Triclinic TiAlBrCl5 from first principles

TiAlBrCl5 was derived from TiGaF6 (R-3; itself a constructed crystal) by replacing F by Br, then replacing Ga by Al, then replacing 83.3% of the Br by Cl in an ordered pattern.

How was it computed?
Our DFT code relaxed the cell in r2SCAN, with our DFT code's soft PAW datasets, plane waves to 500 eV, Gaussian smearing of 0.1 eV. That geometry also served for the hybrid HSE06 (our DFT code). A copy was also relaxed with PBEsol (our DFT code).

Computing times, on virtual CPUs of a shared AMD EPYC server
Method | k-points | One run
r2SCAN (our DFT code) | 7×7×7 | 5.1 min on 6 CPUs
r2SCAN (VASP) | 7×7×7 | not given
PBEsol (our DFT code) | 7×7×7 | 4.4 min on 1 CPU
HSE06 (our DFT code) | 6×6×6 | 6.1 min on 8 CPUs
HSE06 (VASP) | 6×6×6 | not given
PBEsol+DMFT (w2dynamics) | 6×8×6 | not given
One run is the wall time to compute the 8-atom cell from scratch, at fixed geometry with those k-points, plus any analysis of its bands, orbitals and charges, which differs between methods. HSE06 (VASP) takes its exact exchange from every second k-point along each axis. DMFT's k-points and times are for primitive cells, which can have fewer atoms, and one run covers its bands and all the iterations of its loop.

The formation energy's elemental references include the Br2 molecule. Bulk TiAlBrCl5 was computed with parallel spins. At its relaxed geometry under PBEsol, the lower of two antiparallel starts ends within 15 meV per magnetic atom, so the true order is left open.

What does the calculation predict?
Property | Method and value
Band gap (eV) | r2SCAN gives 0.52, HSE06 gives 2.31, PBEsol gives 0.00
Formation energy (eV/atom) | r2SCAN gives −1.677, PBEsol gives −1.471
Spin moment per atom (μB) | r2SCAN gives 0.12, HSE06 gives 0.12, PBEsol gives 0.12
Volume per atom (Å³) | r2SCAN gives 22.30, PBEsol gives 21.59

In r2SCAN the valence edge is mainly Ti d; the conduction edge is mainly Ti d. In VASP, r2SCAN gives a band gap of 0.00 eV. Dynamical mean-field theory (PBEsol+DMFT in w2dynamics; U = 4.6 eV and J = 0.57 eV on Ti d; a static U of 3 eV on Br p and 4 eV on Cl p) describes the paramagnet at 600 K. Such results depend on U and J, and a gap is typically 0.6 eV off. The paramagnet is an insulator, whose states are 85% Ti d just below the gap and 89% just above. It has a gap of about 0.8 eV and unscreened d moments of up to 1.0 μB.

What is known of its stability?
At 0 K, the machine-learned potential MACE-MPA-0 finds no imaginary vibration in a supercell of 64 atoms.

Where are the atoms?
The crystal is triclinic (P1). Its primitive cell in extended XYZ format, in Å:
8
Lattice="3.0603 1.7783 5.5002 -3.0668 1.7072 5.527 -0.0643 -3.5341 5.5291" pbc="T T T"
Cl -0.902 1.755 9.711
Cl 0.816 -1.777 6.821
Cl 1.972 -0.142 9.654
Cl -2.058 0.117 6.923
Cl 1.109 1.691 6.845
Br -1.115 -1.809 9.69
Ti -0.017 -0.003 8.265
Al 3.007 1.776 5.537